Relaxed point defects in Rb11Cs2Ag2P5 (P63/mmc)

Each is one defect in a periodic cell, named by the atoms that it adds and removes. Nearby atoms may have rearranged, and its site needn't be the most stable one. Unless it was free, the lattice is the bulk crystal's, which may come from another functional.

One Ag vacancy (Ag11Cs12P30Rb66, net moment 1 μB), relaxed in r2SCAN+rVV10:
119
Lattice="-8.8846 -5.1295 0 8.8846 -5.1295 0 0 0 48.9803" pbc="T T T"
Rb 0.03 -6.857 0.97
Rb -5.923 -6.804 0.97
Rb -2.992 -1.727 0.97
P -5.923 -3.42 2.43
P 0 -3.42 2.377
P 5.923 -3.42 2.377
Rb -2.859 -5.189 2.741
Rb 2.962 -5.011 2.741
Rb -0.103 -0.059 2.741
Cs 0.4 -7.07 4.829
Cs -5.923 -6.378 4.829
Ag 0 -3.42 4.8
Ag 5.923 -3.42 4.8
Cs -3.361 -1.941 4.829
Rb -2.851 -5.193 6.841
Rb 2.962 -5.002 6.841
Rb -0.11 -0.064 6.841
P -5.923 -3.42 7.202
P 0 -3.42 7.227
P 5.923 -3.42 7.227
Rb 0.03 -6.857 8.715
Rb -5.923 -6.805 8.715
Rb -2.991 -1.727 8.715
Rb -5.923 -3.42 10.522
Rb 0 -3.42 10.51
Rb 5.923 -3.42 10.51
P -5.923 -6.836 12.247
P 0.003 -6.841 12.247
Rb -2.959 -5.131 12.229
Rb 2.962 -5.126 12.229
P -2.965 -1.712 12.247
Rb -0.003 -0.002 12.229
Rb -5.923 -3.42 13.984
Rb 0 -3.42 13.976
Rb 5.923 -3.42 13.976
Rb 0 -6.839 15.756
Rb -2.962 -1.71 15.756
Rb 2.962 -1.71 15.756
P -5.923 -3.42 17.272
P 0 -3.42 17.265
P 5.923 -3.42 17.265
Rb -2.961 -5.13 17.655
Rb 2.962 -5.129 17.655
Rb 0 0 17.655
Cs 0 -6.839 19.641
Cs -2.962 -1.71 19.641
Cs 2.962 -1.71 19.641
Ag -5.923 -3.42 19.701
Ag 0 -3.42 19.695
Ag 5.923 -3.42 19.695
Rb -2.962 -5.129 21.737
Rb 2.962 -5.13 21.737
Rb 0 0 21.737
P -5.923 -3.42 22.122
P 0 -3.42 22.116
P 5.923 -3.42 22.116
Rb 0 -6.84 23.531
Rb -2.962 -1.71 23.531
Rb 2.962 -1.709 23.531
Rb -5.923 -3.42 25.455
Rb 0 -3.42 25.451
Rb 5.923 -3.42 25.451
P -0.001 -6.839 26.868
P -2.961 -1.709 26.868
P 2.962 -1.711 26.868
Rb -2.962 -5.129 27.243
Rb 2.962 -5.13 27.243
Rb 0.001 0 27.243
Ag 0 -6.839 29.29
Cs -5.923 -3.42 29.342
Cs 0 -3.42 29.337
Cs 5.923 -3.42 29.337
Ag -2.962 -1.71 29.29
Ag 2.962 -1.71 29.29
Rb -2.961 -5.13 31.325
Rb 2.962 -5.129 31.325
Rb 0 0 31.325
P 0 -6.84 31.719
P -2.962 -1.71 31.719
P 2.962 -1.709 31.719
Rb -5.923 -3.42 33.228
Rb 0 -3.42 33.225
Rb 5.923 -3.42 33.225
Rb -0.002 -6.838 35.006
Rb -2.959 -1.709 35.006
Rb 2.962 -1.712 35.006
Rb -8.883 -5.129 36.735
Rb -2.963 -5.129 36.735
Rb 2.962 -5.131 36.735
P -5.923 -3.42 36.739
P 0 -3.42 36.738
P 5.923 -3.42 36.738
Rb -0.001 -6.839 38.469
Rb -2.961 -1.709 38.469
Rb 2.962 -1.711 38.469
Rb -5.923 -3.42 40.249
Rb 0 -3.42 40.247
Rb 5.923 -3.42 40.247
P -0.001 -6.839 41.757
P -2.96 -1.709 41.757
P 2.962 -1.711 41.757
Rb -8.883 -5.129 42.15
Rb -2.963 -5.129 42.15
Rb 2.962 -5.131 42.15
Cs -5.923 -3.42 44.14
Cs 0 -3.42 44.133
Cs 5.923 -3.42 44.133
Ag 0 -6.84 44.186
Ag -2.962 -1.71 44.186
Ag 2.962 -1.709 44.186
Rb -2.958 -5.132 46.235
Rb 2.962 -5.125 46.235
Rb -0.004 -0.002 46.235
P -5.923 -6.835 46.607
P 0.004 -6.842 46.607
P -2.965 -1.712 46.607
Rb -5.923 -3.42 48.025
Rb 0 -3.42 48.024
Rb 5.923 -3.42 48.024
